Relaxed structures from a DFT study of N on O's site in amorphous In-Ga-Zn oxide (In:Ga:Zn = 2:3:1)

They can include metastable forms and reference structures, such as a clean host or a free molecule. Learned potentials proposed many of the starting structures, and made any amorphous part.

A periodic cell (Ga36In24NO101Zn12, charge -1), relaxed in HSE06:
174
Lattice="13.0351 0 0 0 13.0351 0 0 0 13.0351" pbc="T T T"
Ga 1.693 1.053 0.02
Ga 8.636 4.279 0.112
Ga 5.523 3.349 0.265
O 11.421 6.785 0.283
O 5.551 9.95 0.33
O 3.513 0.868 0.384
O 6.819 4.635 0.442
Ga 3.543 5.602 0.441
Ga 0.246 5.992 0.36
O 12.485 4.253 0.942
O 8.432 0.052 0.976
O 8.563 10.297 0.955
In 6.799 11.524 1.05
Ga 4.314 8.77 1.196
N 1.89 5.553 1.3
In 0.281 11.095 1.268
Zn 9.805 6.627 1.38
O 8.073 7.574 1.356
O 11.899 9.53 1.397
Ga 12.038 1.227 1.45
O 0.776 1.703 1.498
O 9.574 4.74 1.598
O 11.775 12.471 1.739
O 5.468 2.546 1.938
O 4.6 5.363 1.949
In 9.919 11.662 1.901
In 6.454 6.269 1.957
Ga 4.28 1.095 2.062
Zn 7.217 1.318 2.101
In 1.252 3.675 2.085
O 5.788 12.952 2.119
O 2.86 8.772 2.386
O 5.609 8.141 2.477
O 10.975 2.129 2.646
In 11.193 4.204 2.75
O 2.927 2.701 2.925
In 2.02 6.982 2.858
In 8.373 9.087 2.921
In 11.74 8.389 3.092
O 1.235 11.402 3.076
Zn 4.432 3.932 3.155
O 12.998 6.758 3.19
O 7.317 10.903 3.176
O 9.895 7.435 3.26
O 8.108 2.368 3.393
O 10.164 10.16 3.429
O 3.73 0.291 3.635
O 9.431 12.852 3.615
O 0.002 4.006 3.749
O 7.269 5.52 3.683
Ga 9.693 1.593 3.856
In 2.63 10.124 4.018
Zn 5.307 12.143 4.013
Ga 2.637 1.536 4.371
Zn 7.153 3.684 4.44
Zn 5.627 8.762 4.351
O 4.598 10.406 4.369
O 2.312 5.765 4.548
O 12.543 9.648 4.469
Ga 8.148 11.921 4.488
O 0.891 1.026 4.579
O 10.22 4.796 4.629
Ga 0.556 12.253 4.631
In 8.796 6.359 4.688
O 5.251 3.673 4.818
Ga 0.472 5.448 4.813
O 7.674 8.589 4.889
Ga 11 10.597 5.14
O 2.156 8.425 5.177
O 11.859 12.23 5.237
O 6.748 12.847 5.164
O 10.321 1.982 5.545
O 5.255 7.365 5.71
O 1.855 11.334 5.692
O 9.147 10.979 5.772
Zn 0.434 2.373 5.937
O 12.704 6.713 5.922
O 2.774 2.364 6
Ga 9.854 3.68 6.086
In 3.279 6.915 6.099
In 0.297 8.737 6.105
Ga 4.208 3.514 6.247
O 8.024 3.793 6.225
O 0.388 4.27 6.436
Ga 7.957 9.677 6.393
Zn 11.136 0.47 6.568
O 8.275 6.721 6.699
O 6.456 10.637 6.837
O 11.53 9.829 6.877
O 4.456 12.834 6.854
Ga 3.102 11.571 7.015
Ga 6.271 12.536 6.954
O 3.406 4.978 7.071
Ga 6.396 6.95 7.077
O 12.641 1.349 7.349
Ga 12.175 5.744 7.395
O 10.771 4.508 7.489
O 5.018 2.729 7.693
O 7.11 0.862 7.857
O 3.647 10.014 7.886
In 7.018 3.272 7.95
O 5.981 5.438 8.001
Ga 9.4 7.401 7.965
O 0.934 8.66 8.05
O 8.93 9.245 7.953
Zn 10.284 10.85 8.001
O 10.022 12.722 7.992
In 1.726 4.205 8.08
O 11.174 7.222 8.096
O 3.472 7.276 8.204
In 3.707 1.269 8.334
O 6.348 8.372 8.328
Ga 5.427 9.993 8.395
O 2.469 12.596 8.411
O 9.084 2.482 8.612
Ga 8.716 0.701 8.684
O 1.876 2.285 8.774
O 0.351 5.585 8.812
Ga 4.29 5.685 8.867
Ga 0.324 1.32 9.01
Ga 2.567 8.748 8.996
In 12.18 8.889 8.99
O 5.999 11.596 9.146
In 10.695 3.466 9.286
O 3.017 4.568 9.746
O 8.808 6.958 9.653
Zn 7.676 8.737 9.701
O 11.297 10.572 9.748
O 12.213 2.336 10.034
O 7.076 3.806 9.961
Ga 2.167 11.888 10.054
O 0.56 12.857 10.074
O 1.833 10.112 10.185
O 4.008 1.706 10.444
Ga 0.704 6.444 10.416
O 8.189 0.372 10.523
O 5.144 6.154 10.465
O 4.67 9.37 10.501
In 7.215 5.762 10.574
O 2.1 7.653 10.569
Ga 7.043 11.882 10.585
O 12.245 7.599 10.662
O 11.007 4.598 10.92
O 8.022 10.314 10.869
Zn 7.314 2.276 11.035
Ga 3.054 3.226 11.017
Zn 9.94 10.431 11.127
In 10.446 6.569 11.206
Ga 4.986 7.75 11.308
O 3.529 12.146 11.254
O 6.872 7.819 11.39
In 12.395 11.919 11.374
O 0.621 5.199 11.724
Ga 4.615 0.598 11.847
O 1.551 2.485 11.887
In 12.519 3.368 11.915
Ga 1.654 9.035 11.86
Ga 4.412 10.616 11.91
O 10.131 8.663 11.997
O 5.923 12.144 12.049
O 8.719 5.775 12.065
O 10.491 12.02 12.089
O 13.022 10.089 12.185
O 5.958 1.847 12.328
O 8.76 2.683 12.294
In 9.579 0.815 12.41
O 3.982 4.051 12.504
In 8.094 8.773 12.685
O 11.495 1.647 12.769
Ga 12 8.567 12.807
O 0.851 12.492 12.839
O 3.049 9.731 12.863
O 4.329 7.26 12.993
O 0.727 7.82 13.018
